Relaxed structures: P63mc MgTe(10-10) on Pnnm In4Te3(100)

4 cells of MgTe(10-10) on 2 of In4Te3(100), with [1-21-3] along [001]; the film is strained by +4.5% and −0.8% in the plane and −1.5% along its normal. The learned potential PET-MAD placed the film on the substrate, for up to three pairs of terminations. DFT then relaxed up to 6 Å on each side of the interface, with the rest of the substrate held and the rest of the film rigid, and the same atoms of each slab alone.

The interface (64 In, 40 Mg and 88 Te atoms), relaxed in r2SCAN+rVV10:
192
Lattice="8.8999 0 0 0 15.7779 0 0 0 57.6" pbc="T T F"
Te 0.011 1.457 7.122
Te 4.461 1.457 7.122
Te 4.395 6.567 7.524
Te 8.845 6.567 7.524
Te 0.019 11.995 7.566
Te 4.469 11.995 7.566
In 2.206 2.698 8.329
In 6.656 2.698 8.329
In 2.164 8.26 8.292
In 6.614 8.26 8.292
In 2.762 14.669 8.326
In 7.212 14.669 8.326
In 2.252 10.992 9.043
In 6.702 10.992 9.043
In 2.682 5.177 9.585
In 7.132 5.177 9.585
In 2.378 1.448 11.096
In 6.828 1.448 11.096
Te 0.124 3.666 11.364
Te 4.574 3.666 11.364
Te 0.016 14.301 11.376
Te 4.466 14.301 11.376
In 2.187 7.253 11.464
In 6.637 7.253 11.464
Te 4.439 9.05 11.535
Te 8.889 9.05 11.535
In 2.235 12.361 11.523
In 6.685 12.361 11.523
In 0 4.5 14.003
In 4.45 4.5 14.003
Te 2.225 1.207 14.085
Te 6.675 1.207 14.085
In 0 15.196 14.122
In 4.45 15.196 14.122
Te 2.225 6.371 14.199
Te 6.675 6.371 14.199
Te 2.225 11.444 14.243
Te 6.675 11.444 14.243
In 0 9.024 14.658
In 4.45 9.024 14.658
In 0 12.879 15.674
In 4.45 12.879 15.674
In 0 2.899 16.318
In 4.45 2.899 16.318
In 0 6.754 17.334
In 4.45 6.754 17.334
Te 2.225 4.334 17.749
Te 6.675 4.334 17.749
Te 2.225 9.407 17.793
Te 6.675 9.407 17.793
In 0 0.582 17.87
In 4.45 0.582 17.87
Te 2.225 14.571 17.907
Te 6.675 14.571 17.907
In 0 11.277 17.989
In 4.45 11.277 17.989
In 2.225 3.388 20.421
In 6.675 3.388 20.421
Te 0 6.682 20.502
Te 4.45 6.682 20.502
In 2.225 8.471 20.539
In 6.675 8.471 20.539
Te 0 1.518 20.616
Te 4.45 1.518 20.616
Te 0 12.223 20.66
Te 4.45 12.223 20.66
In 2.225 14.643 21.075
In 6.675 14.643 21.075
In 2.225 10.788 22.091
In 6.675 10.788 22.091
In 2.225 4.99 22.735
In 6.675 4.99 22.735
In 2.225 1.135 23.751
In 6.675 1.135 23.751
Te 0 3.555 24.166
Te 4.45 3.555 24.166
Te 0 14.259 24.21
Te 4.45 14.259 24.21
In 2.225 7.307 24.287
In 6.675 7.307 24.287
Te 0 9.096 24.324
Te 4.45 9.096 24.324
In 2.225 12.389 24.406
In 6.675 12.389 24.406
Te 2.197 1.075 26.828
Te 6.67 1.24 26.918
In 0.001 4.426 26.942
In 4.473 15.099 26.939
Te 2.222 6.449 26.999
In 8.824 15.117 26.978
In 4.316 4.31 27.062
Te 6.591 6.341 27.062
In 0.112 9.852 27.073
Te 6.703 11.553 27.061
Te 2.271 11.663 27.101
In 4.435 9.291 27.288
In 8.477 7.798 28.865
In 3.058 2.726 29.215
In 0.071 13.413 29.162
In 4.726 13.432 29.169
In 5.43 1.267 29.697
In 0.3 3.553 29.691
In 4.419 10.739 29.903
Te 6.704 9.189 30.665
Te 2.462 14.425 30.695
Te 6.523 3.6 30.847
In 8.633 11.235 30.82
Te 6.736 14.763 30.835
Te 0.586 6.165 30.927
In 3.997 6.264 30.926
In 0.397 0.833 30.963
Te 2.118 9.606 31.069
Te 3.169 4.037 33.268
Mg 7.857 6.553 33.374
Mg 5.683 2.778 33.477
Mg 3.139 14.491 33.459
Te 5.316 7.744 33.619
Te 7.986 11.808 33.599
Mg 1.54 10.339 33.747
Te 0.806 0.269 33.797
Te 5.305 0.166 34.584
Mg 5.799 10.292 34.662
Mg 7.694 14.408 34.741
Te 7.697 4.142 34.819
Te 0.981 7.868 34.845
Te 3.477 12.007 34.763
Mg 1.245 2.789 34.857
Mg 3.366 6.314 34.898
Mg 4.553 0.607 37.301
Mg 2.325 12.443 37.334
Te 8.744 13.906 37.322
Te 2.123 2.082 37.406
Mg 6.758 4.568 37.402
Mg 0.052 8.5 37.399
Te 6.536 9.968 37.351
Te 4.328 5.986 37.471
Mg 0.075 0.619 38.653
Te 6.533 2.077 38.661
Mg 2.3 4.564 38.653
Te 8.758 6.021 38.661
Mg 4.525 8.508 38.653
Te 2.083 9.966 38.661
Mg 6.75 12.453 38.653
Te 4.308 13.91 38.661
Te 0.971 0.106 41.252
Mg 5.637 2.59 41.26
Te 3.196 4.05 41.252
Mg 7.862 6.535 41.26
Te 5.421 7.995 41.252
Mg 1.187 10.479 41.26
Te 7.646 11.939 41.252
Mg 3.412 14.423 41.26
Te 5.42 0.104 42.547
Mg 1.188 2.592 42.539
Te 7.645 4.049 42.547
Mg 3.413 6.536 42.539
Te 0.97 7.993 42.547
Mg 5.638 10.48 42.539
Te 3.195 11.938 42.547
Mg 7.863 14.425 42.539
Mg 4.524 0.618 45.146
Te 2.084 2.078 45.138
Mg 6.749 4.562 45.146
Te 4.309 6.023 45.138
Mg 0.074 8.507 45.146
Te 6.534 9.967 45.138
Mg 2.299 12.451 45.146
Te 8.758 13.912 45.138
Mg 0.041 0.635 46.374
Mg 2.266 4.58 46.374
Mg 4.491 8.524 46.374
Mg 6.716 12.469 46.374
Te 6.51 2.092 46.45
Te 8.735 6.037 46.45
Te 2.06 9.981 46.45
Te 4.285 13.925 46.45
Te 0.89 0.15 49.019
Te 3.115 4.094 49.019
Te 5.34 8.039 49.019
Te 7.565 11.983 49.019
Mg 5.63 2.576 49.121
Mg 7.855 6.521 49.121
Mg 1.18 10.465 49.121
Mg 3.405 14.41 49.121
Mg 0.72 2.852 49.646
Mg 2.945 6.796 49.646
Mg 5.17 10.741 49.646
Mg 7.395 14.685 49.646
Te 5.214 0.204 50.498
Te 7.439 4.149 50.498
Te 0.764 8.093 50.498
Te 2.989 12.038 50.498

The strained slab of P63mc MgTe(10-10) alone (40 Mg and 40 Te atoms), relaxed in r2SCAN+rVV10:
80
Lattice="8.8999 0 0 0 15.7779 0 0 0 30.24" pbc="T T F"
Te 0.758 0.209 6.521
Te 2.983 4.153 6.521
Te 5.208 8.098 6.521
Te 7.433 12.042 6.521
Mg 5.163 2.856 7.373
Mg 7.388 6.8 7.373
Mg 0.713 10.745 7.373
Mg 2.938 14.689 7.373
Mg 1.174 2.581 7.897
Mg 3.398 6.526 7.897
Mg 5.624 10.47 7.897
Mg 7.849 14.415 7.897
Te 5.333 0.154 8.002
Te 7.558 4.098 8.002
Te 0.883 8.043 8.002
Te 3.108 11.987 8.002
Mg 4.483 0.639 10.645
Te 2.054 2.099 10.57
Mg 6.708 4.584 10.645
Te 4.279 6.043 10.57
Mg 0.033 8.528 10.645
Te 6.504 9.988 10.57
Mg 2.258 12.473 10.645
Te 8.729 13.932 10.57
Mg 0.07 0.624 11.874
Te 6.527 2.081 11.882
Mg 2.295 4.568 11.874
Te 8.752 6.026 11.882
Mg 4.52 8.513 11.874
Te 2.078 9.97 11.882
Mg 6.745 12.457 11.874
Te 4.303 13.914 11.882
Te 0.966 0.111 14.473
Mg 5.632 2.595 14.481
Te 3.191 4.055 14.473
Mg 7.857 6.539 14.481
Te 5.416 7.999 14.473
Mg 1.182 10.483 14.481
Te 7.641 11.944 14.473
Mg 3.407 14.428 14.481
Te 5.415 0.109 15.768
Mg 1.183 2.596 15.76
Te 7.64 4.053 15.768
Mg 3.408 6.541 15.76
Te 0.965 7.998 15.768
Mg 5.633 10.485 15.76
Te 3.19 11.942 15.768
Mg 7.858 14.43 15.76
Mg 4.519 0.622 18.367
Te 2.079 2.083 18.359
Mg 6.744 4.567 18.367
Te 4.303 6.027 18.359
Mg 0.069 8.511 18.367
Te 6.529 9.972 18.359
Mg 2.294 12.456 18.367
Te 8.753 13.916 18.359
Mg 0.036 0.64 19.595
Mg 2.261 4.584 19.595
Mg 4.486 8.529 19.595
Mg 6.711 12.473 19.595
Te 6.505 2.096 19.671
Te 8.729 6.041 19.671
Te 2.055 9.985 19.671
Te 4.28 13.93 19.671
Te 0.885 0.154 22.24
Te 3.11 4.099 22.24
Te 5.335 8.043 22.24
Te 7.56 11.988 22.24
Mg 5.625 2.581 22.342
Mg 7.85 6.525 22.342
Mg 1.175 10.47 22.342
Mg 3.4 14.414 22.342
Mg 0.715 2.856 22.867
Mg 2.939 6.801 22.867
Mg 5.164 10.745 22.867
Mg 7.389 14.69 22.867
Te 5.209 0.209 23.719
Te 7.434 4.153 23.719
Te 0.759 8.098 23.719
Te 2.984 12.042 23.719

The interface (64 In, 40 Mg and 88 Te atoms), relaxed in r2SCAN+rVV10:
192
Lattice="8.8999 0 0 0 15.7779 0 0 0 57.6" pbc="T T F"
In 0.001 3.001 6.726
In 4.451 3.001 6.726
In 0.008 6.773 8.134
In 4.458 6.773 8.134
In 4.436 0.456 8.476
In 8.886 0.456 8.476
Te 2.225 4.327 8.508
Te 6.675 4.327 8.508
Te 2.228 9.935 8.5
Te 6.678 9.935 8.5
Te 2.208 14.164 8.6
Te 6.657 14.164 8.6
In 0.001 11.837 9.037
In 4.451 11.837 9.037
In 2.219 8.676 11.134
In 6.669 8.676 11.134
In 2.216 3.445 11.195
In 6.666 3.445 11.195
Te 4.447 6.878 11.242
Te 8.896 6.878 11.242
Te 4.443 1.554 11.33
Te 8.893 1.554 11.33
Te 4.447 12.405 11.799
Te 8.897 12.405 11.799
In 2.223 14.876 11.77
In 6.673 14.876 11.77
In 2.225 10.788 12.922
In 6.675 10.788 12.922
In 2.225 4.99 13.566
In 6.675 4.99 13.566
In 2.225 1.135 14.582
In 6.675 1.135 14.582
Te 0 3.555 14.997
Te 4.45 3.555 14.997
Te 0 14.259 15.041
Te 4.45 14.259 15.041
In 2.225 7.307 15.118
In 6.675 7.307 15.118
Te 0 9.096 15.155
Te 4.45 9.096 15.155
In 2.225 12.389 15.237
In 6.675 12.389 15.237
In 0 4.5 17.669
In 4.45 4.5 17.669
Te 2.225 1.207 17.75
Te 6.675 1.207 17.75
In 0 15.196 17.788
In 4.45 15.196 17.788
Te 2.225 6.371 17.864
Te 6.675 6.371 17.864
Te 2.225 11.444 17.908
Te 6.675 11.444 17.908
In 0 9.024 18.323
In 4.45 9.024 18.323
In 0 12.879 19.339
In 4.45 12.879 19.339
In 0 2.899 19.983
In 4.45 2.899 19.983
In 0 6.754 20.999
In 4.45 6.754 20.999
Te 2.225 4.334 21.415
Te 6.675 4.334 21.415
In 0 0.582 21.535
In 4.45 0.582 21.535
Te 2.225 9.407 21.459
Te 6.675 9.407 21.459
Te 2.225 14.571 21.572
Te 6.675 14.571 21.572
In 0 11.277 21.654
In 4.45 11.277 21.654
In 2.225 3.388 24.086
In 6.675 3.388 24.086
Te 0 6.682 24.168
Te 4.45 6.682 24.168
In 2.225 8.471 24.205
In 6.675 8.471 24.205
Te 0 1.518 24.281
Te 4.45 1.518 24.281
Te 0 12.223 24.325
Te 4.45 12.223 24.325
In 2.225 14.643 24.74
In 6.675 14.643 24.74
In 2.225 10.788 25.756
In 6.675 10.788 25.756
In 2.225 4.99 26.4
In 6.675 4.99 26.4
In 6.696 1.283 27.409
In 2.241 1.313 27.524
Te 4.458 9.064 27.824
In 6.703 12.708 27.769
Te 4.403 14.454 27.846
Te 4.453 3.664 27.911
In 2.201 7.322 27.86
Te 0.097 14.421 27.856
In 6.67 7.285 28.007
In 2.25 12.48 28.016
Te 0.008 3.645 28.078
Te 8.882 9.1 28.109
Te 6.678 11.368 30.232
Te 6.723 1.407 30.473
Te 2.318 6.545 30.6
In 4.55 15.413 30.608
In 0.086 4.794 30.734
Te 2.365 11.438 30.684
In 4.388 4.1 30.842
In 8.798 15.158 30.802
Te 2.22 1.208 30.876
In 4.497 9.009 30.95
Te 6.596 6.348 30.976
In 0.187 8.903 31.242
In 4.716 12.857 31.66
In 8.762 12.53 31.961
Mg 3.239 2.64 33.336
Te 0.782 4.104 33.546
Mg 5.654 6.599 33.841
Te 7.684 0.072 34.004
Te 3.262 8.032 33.96
Mg 8.05 10.612 33.965
Te 5.472 11.918 34.223
Mg 1.059 14.48 34.528
Te 5.304 4.025 34.942
Te 3.278 0.252 35.042
Mg 7.785 2.614 35.07
Mg 1.258 6.508 35.062
Te 7.733 8.029 35.071
Mg 5.67 14.514 35.279
Mg 3.505 10.333 35.386
Te 1.175 11.883 35.459
Mg 2.37 0.686 37.721
Te 8.802 2.148 37.69
Mg 4.6 4.576 37.66
Te 2.133 6.036 37.712
Mg 6.89 8.486 37.725
Te 6.597 13.946 37.842
Te 4.483 9.944 37.925
Mg 0.102 12.49 37.92
Mg 6.822 0.648 39.051
Te 4.379 2.106 39.06
Mg 0.147 4.593 39.051
Te 6.604 6.05 39.06
Mg 2.372 8.537 39.051
Te 8.829 9.995 39.06
Mg 4.597 12.482 39.051
Te 2.154 13.939 39.06
Te 7.718 0.135 41.651
Mg 3.484 2.619 41.659
Te 1.043 4.079 41.651
Mg 5.709 6.564 41.659
Te 3.268 8.024 41.651
Mg 7.934 10.508 41.659
Te 5.493 11.968 41.651
Mg 1.259 14.452 41.659
Te 3.267 0.133 42.946
Mg 7.935 2.621 42.938
Te 5.492 4.078 42.946
Mg 1.26 6.565 42.938
Te 7.717 8.022 42.946
Mg 3.485 10.509 42.938
Te 1.042 11.967 42.946
Mg 5.71 14.454 42.938
Mg 2.371 0.647 45.545
Te 8.83 2.107 45.537
Mg 4.596 4.591 45.545
Te 2.155 6.052 45.537
Mg 6.821 8.536 45.545
Te 4.38 9.996 45.537
Mg 0.146 12.48 45.545
Te 6.605 13.941 45.537
Mg 6.788 0.664 46.773
Te 4.356 2.121 46.849
Mg 0.113 4.609 46.773
Te 6.581 6.066 46.849
Mg 2.338 8.553 46.773
Te 8.806 10.01 46.849
Mg 4.563 12.498 46.773
Te 2.131 13.954 46.849
Te 7.637 0.179 49.418
Te 0.962 4.123 49.418
Te 3.187 8.068 49.418
Te 5.412 12.012 49.418
Mg 3.477 2.605 49.52
Mg 5.702 6.55 49.52
Mg 7.926 10.494 49.52
Mg 1.252 14.439 49.52
Mg 7.466 2.881 50.045
Mg 0.791 6.825 50.045
Mg 3.016 10.77 50.045
Mg 5.241 14.714 50.045
Te 3.061 0.233 50.897
Te 5.286 4.178 50.897
Te 7.511 8.122 50.897
Te 0.836 12.067 50.897
